Relaxed structures from a DFT study of the reaction Si-H* + MoCl5 → Si-Cl* + MoHCl4 (ligand's swap with surface hydrogen) on Si(100)-(2×1), with one H on each dimer atom

They can include metastable forms and reference structures, such as a clean host or a free molecule. Learned potentials proposed many of the starting structures, and made any amorphous part.

A slab (5 Cl, 24 H, 1 Mo and 56 Si atoms, net moment 1 μB), relaxed in r2SCAN+rVV10 with the first 32 atoms held:
86
Lattice="10.8715 0 0 0 10.8715 0 0 0 27.5" pbc="T T F"
H 0.806 0.806 6.005
H 6.239 0.804 6
H 1.912 1.912 6.005
H 7.35 1.914 6
H 3.524 3.524 6.005
H 8.957 3.522 6
H 4.63 4.63 6.005
H 10.068 4.632 6
H 0.804 6.239 6
H 6.242 6.242 6.005
H 7.348 7.348 6.005
H 1.914 7.35 6
H 3.522 8.957 6
H 8.959 8.959 6.005
H 4.632 10.068 6
H 10.066 10.066 6.005
Si 0 0 6.928
Si 5.436 0 6.928
Si 2.718 2.718 6.928
Si 8.154 2.718 6.928
Si 0 5.436 6.928
Si 5.436 5.436 6.928
Si 2.718 8.154 6.928
Si 8.154 8.154 6.928
Si 4.077 1.359 8.287
Si 9.513 1.359 8.287
Si 1.359 4.077 8.287
Si 6.795 4.077 8.287
Si 4.077 6.795 8.287
Si 9.513 6.795 8.287
Si 1.359 9.513 8.287
Si 6.795 9.513 8.287
Si 8.131 0.023 9.647
Si 5.461 2.693 9.644
Si 10.847 2.741 9.644
Si 8.176 5.414 9.64
Si 2.696 5.457 9.645
Si 0.023 8.131 9.645
Si 5.413 8.178 9.644
Si 2.74 10.849 9.64
Si 1.363 1.362 10.915
Si 4.08 4.073 10.917
Si 6.792 6.791 10.915
Si 9.512 9.513 10.924
Si 6.796 1.358 11.088
Si 9.507 4.077 11.08
Si 1.359 6.795 11.084
Si 4.077 9.518 11.08
Si 0.01 0 12.235
Si 2.725 2.713 12.234
Si 5.441 5.428 12.234
Si 8.154 8.144 12.236
Si 5.426 0.01 12.49
Si 8.144 2.728 12.49
Si 10.869 5.429 12.478
Si 2.725 8.157 12.478
Si 9.609 1.319 13.721
Si 4 1.442 13.746
Si 1.434 3.997 13.711
Si 6.712 4.153 13.746
Si 4.157 6.72 13.711
Si 9.433 6.853 13.727
Si 6.834 9.416 13.722
Si 1.3 9.592 13.727
Si 8.71 10.316 14.79
Si 3.209 4.945 14.927
Si 10.4 8.625 14.938
Si 2.216 0.506 14.965
Si 0.527 2.221 14.965
Si 4.907 3.246 14.962
Si 7.647 5.938 14.966
Si 5.933 7.627 14.965
H 8.305 10.722 16.202
H 0.162 2.635 16.345
H 2.822 5.332 16.316
H 5.518 7.991 16.345
H 2.589 0.121 16.357
H 5.241 2.913 16.371
H 8.033 5.564 16.357
H 10.73 8.296 16.352
Cl 5.799 0.077 17.101
Cl 8.077 2.359 17.114
Cl 10.196 0.19 18.116
Mo 7.891 0.26 18.067
Cl 7.959 8.825 18.12
Cl 7.349 0.794 20.147

A slab (5 Cl, 24 H, 1 Mo and 56 Si atoms, net moment 1 μB), relaxed in r2SCAN+rVV10 with the first 32 atoms held:
86
Lattice="10.8715 0 0 0 10.8715 0 0 0 27.5" pbc="T T F"
H 0.806 0.806 6.005
H 6.239 0.804 6
H 1.912 1.912 6.005
H 7.35 1.914 6
H 3.524 3.524 6.005
H 8.957 3.522 6
H 4.63 4.63 6.005
H 10.068 4.632 6
H 0.804 6.239 6
H 6.242 6.242 6.005
H 7.348 7.348 6.005
H 1.914 7.35 6
H 3.522 8.957 6
H 8.959 8.959 6.005
H 4.632 10.068 6
H 10.066 10.066 6.005
Si 0 0 6.928
Si 5.436 0 6.928
Si 2.718 2.718 6.928
Si 8.154 2.718 6.928
Si 0 5.436 6.928
Si 5.436 5.436 6.928
Si 2.718 8.154 6.928
Si 8.154 8.154 6.928
Si 4.077 1.359 8.287
Si 9.513 1.359 8.287
Si 1.359 4.077 8.287
Si 6.795 4.077 8.287
Si 4.077 6.795 8.287
Si 9.513 6.795 8.287
Si 1.359 9.513 8.287
Si 6.795 9.513 8.287
Si 8.128 0.023 9.65
Si 5.458 2.693 9.65
Si 10.849 2.739 9.646
Si 8.175 5.413 9.646
Si 2.696 5.458 9.647
Si 0.021 8.133 9.647
Si 5.414 8.179 9.647
Si 2.744 10.849 9.647
Si 1.363 1.36 10.918
Si 4.075 4.073 10.923
Si 6.796 6.797 10.918
Si 9.508 9.511 10.923
Si 6.786 1.352 11.093
Si 9.504 4.069 11.081
Si 1.361 6.798 11.082
Si 4.09 9.525 11.087
Si 0.001 0.002 12.231
Si 2.722 2.711 12.245
Si 5.438 5.436 12.234
Si 8.145 8.157 12.246
Si 5.438 0.003 12.532
Si 8.144 2.71 12.5
Si 10.866 5.431 12.477
Si 2.729 8.165 12.483
Si 9.587 1.274 13.726
Si 1.424 4.002 13.714
Si 6.707 4.149 13.733
Si 4.161 6.73 13.715
Si 9.436 6.859 13.714
Si 1.294 9.597 13.714
Si 3.992 1.443 13.769
Si 6.88 9.432 13.77
Si 3.199 4.96 14.931
Si 10.396 8.635 14.928
Si 2.185 0.517 14.973
Si 0.491 2.22 14.95
Si 4.896 3.267 14.967
Si 7.655 5.928 14.954
Si 5.951 7.624 14.976
Si 8.708 10.333 14.958
H 0.101 2.611 16.336
H 2.812 5.348 16.319
H 8.047 5.541 16.34
H 10.783 8.251 16.317
H 2.506 0.131 16.373
H 5.245 2.99 16.382
H 5.555 7.941 16.374
H 8.437 10.685 16.372
Cl 5.513 0.082 16.468
Cl 7.597 2.164 17.85
Mo 6.231 0.579 18.687
Cl 6.944 9.338 18.887
Cl 4.122 1.196 19.133
Cl 6.892 1.094 20.829

A slab (5 Cl, 24 H, 1 Mo and 56 Si atoms, net moment 1 μB), relaxed in r2SCAN+rVV10 with the first 32 atoms held:
86
Lattice="10.8715 0 0 0 10.8715 0 0 0 27.5" pbc="T T F"
H 0.806 0.806 6.005
H 6.239 0.804 6
H 1.912 1.912 6.005
H 7.35 1.914 6
H 3.524 3.524 6.005
H 8.957 3.522 6
H 4.63 4.63 6.005
H 10.068 4.632 6
H 0.804 6.239 6
H 6.242 6.242 6.005
H 7.348 7.348 6.005
H 1.914 7.35 6
H 3.522 8.957 6
H 8.959 8.959 6.005
H 4.632 10.068 6
H 10.066 10.066 6.005
Si 0 0 6.928
Si 5.436 0 6.928
Si 2.718 2.718 6.928
Si 8.154 2.718 6.928
Si 0 5.436 6.928
Si 5.436 5.436 6.928
Si 2.718 8.154 6.928
Si 8.154 8.154 6.928
Si 4.077 1.359 8.287
Si 9.513 1.359 8.287
Si 1.359 4.077 8.287
Si 6.795 4.077 8.287
Si 4.077 6.795 8.287
Si 9.513 6.795 8.287
Si 1.359 9.513 8.287
Si 6.795 9.513 8.287
Si 8.131 0.025 9.648
Si 5.463 2.695 9.646
Si 10.847 2.74 9.649
Si 8.177 5.407 9.644
Si 2.696 5.46 9.648
Si 0.023 8.135 9.647
Si 5.411 8.176 9.647
Si 2.737 10.849 9.646
Si 1.354 1.356 10.923
Si 4.083 4.078 10.916
Si 6.793 6.786 10.913
Si 9.517 9.52 10.923
Si 6.8 1.365 11.089
Si 9.508 4.072 11.089
Si 1.358 6.798 11.083
Si 4.072 9.514 11.082
Si 2.725 2.715 12.226
Si 5.439 5.433 12.244
Si 8.156 8.144 12.218
Si 10.864 0.01 12.258
Si 5.433 0.005 12.484
Si 8.155 2.718 12.516
Si 10.869 5.435 12.488
Si 2.712 8.159 12.496
Si 3.999 1.437 13.727
Si 1.44 3.997 13.705
Si 4.151 6.72 13.726
Si 9.434 6.873 13.721
Si 6.872 9.43 13.692
Si 1.279 9.594 13.742
Si 9.59 1.289 13.772
Si 6.714 4.156 13.753
Si 3.215 4.93 14.946
Si 5.94 7.661 14.941
Si 8.645 10.341 14.943
Si 2.217 0.51 14.965
Si 0.532 2.225 14.969
Si 4.913 3.227 14.967
Si 7.642 5.963 14.957
Si 10.358 8.656 14.96
H 0.229 2.683 16.348
H 2.82 5.312 16.332
H 5.565 8.06 16.329
H 8.172 10.644 16.314
H 2.613 0.132 16.352
H 5.256 2.844 16.365
H 8.026 5.624 16.355
H 10.728 8.264 16.35
Cl 8.247 2.718 16.99
Cl 10.354 0.545 18.147
Mo 8.362 1.533 18.91
Cl 7.445 10.385 19.188
Cl 6.403 2.561 19.598
Cl 9.494 2.49 20.579

A slab (5 Cl, 24 H, 1 Mo and 56 Si atoms, net moment 1 μB), relaxed in r2SCAN+rVV10 with the first 32 atoms held:
86
Lattice="10.8715 0 0 0 10.8715 0 0 0 27.5" pbc="T T F"
H 0.806 0.806 6.006
H 6.239 0.804 6
H 1.912 1.912 6.006
H 7.35 1.914 6
H 3.524 3.524 6.006
H 8.957 3.522 6
H 4.63 4.63 6.006
H 10.068 4.632 6
H 0.804 6.239 6
H 6.242 6.242 6.006
H 7.348 7.348 6.006
H 1.914 7.35 6
H 3.522 8.957 6
H 8.959 8.959 6.006
H 4.632 10.068 6
H 10.066 10.066 6.006
Si 0 0 6.928
Si 5.436 0 6.928
Si 2.718 2.718 6.928
Si 8.154 2.718 6.928
Si 0 5.436 6.928
Si 5.436 5.436 6.928
Si 2.718 8.154 6.928
Si 8.154 8.154 6.928
Si 4.077 1.359 8.287
Si 9.513 1.359 8.287
Si 1.359 4.077 8.287
Si 6.795 4.077 8.287
Si 4.077 6.795 8.287
Si 9.513 6.795 8.287
Si 1.359 9.513 8.287
Si 6.795 9.513 8.287
Si 8.131 0.023 9.647
Si 5.461 2.693 9.644
Si 10.847 2.741 9.644
Si 8.177 5.414 9.641
Si 2.696 5.458 9.645
Si 0.023 8.131 9.646
Si 5.413 8.179 9.644
Si 2.74 10.849 9.641
Si 1.363 1.362 10.916
Si 4.08 4.074 10.918
Si 6.792 6.791 10.915
Si 9.512 9.513 10.925
Si 6.796 1.358 11.089
Si 9.506 4.076 11.081
Si 1.359 6.795 11.084
Si 4.078 9.519 11.081
Si 0.01 0 12.236
Si 2.725 2.713 12.234
Si 5.441 5.429 12.234
Si 8.154 8.144 12.236
Si 5.426 0.01 12.491
Si 8.144 2.728 12.491
Si 10.868 5.429 12.478
Si 2.725 8.157 12.478
Si 9.609 1.319 13.723
Si 4.001 1.443 13.747
Si 1.433 3.997 13.71
Si 6.711 4.154 13.747
Si 4.157 6.72 13.71
Si 9.433 6.853 13.726
Si 6.834 9.416 13.722
Si 1.301 9.592 13.726
Si 8.711 10.314 14.79
Si 3.207 4.946 14.927
Si 10.401 8.624 14.937
Si 2.216 0.506 14.965
Si 0.528 2.22 14.965
Si 4.906 3.248 14.962
Si 7.648 5.938 14.966
Si 5.933 7.627 14.965
H 8.315 10.71 16.207
H 0.165 2.635 16.346
H 2.82 5.333 16.315
H 5.519 7.991 16.346
H 2.589 0.12 16.357
H 5.236 2.918 16.372
H 8.033 5.566 16.357
H 10.728 8.297 16.352
Cl 5.789 0.084 17.082
Cl 8.074 2.366 17.068
Cl 10.183 0.216 18.143
Mo 7.878 0.286 18.057
Cl 7.945 8.853 18.133
Cl 7.314 0.857 20.121

A molecule (4 Cl, 1 H and 1 Mo atoms, net moment 1 μB), relaxed in r2SCAN+rVV10:
6
pbc="F F F"
H 0.235 -0.494 -1.465
Mo -0.013 0.031 0.09
Cl -1.193 1.432 -1.26
Cl 1.353 -1.783 0.232
Cl 1.311 1.531 1.06
Cl -1.693 -0.717 1.342
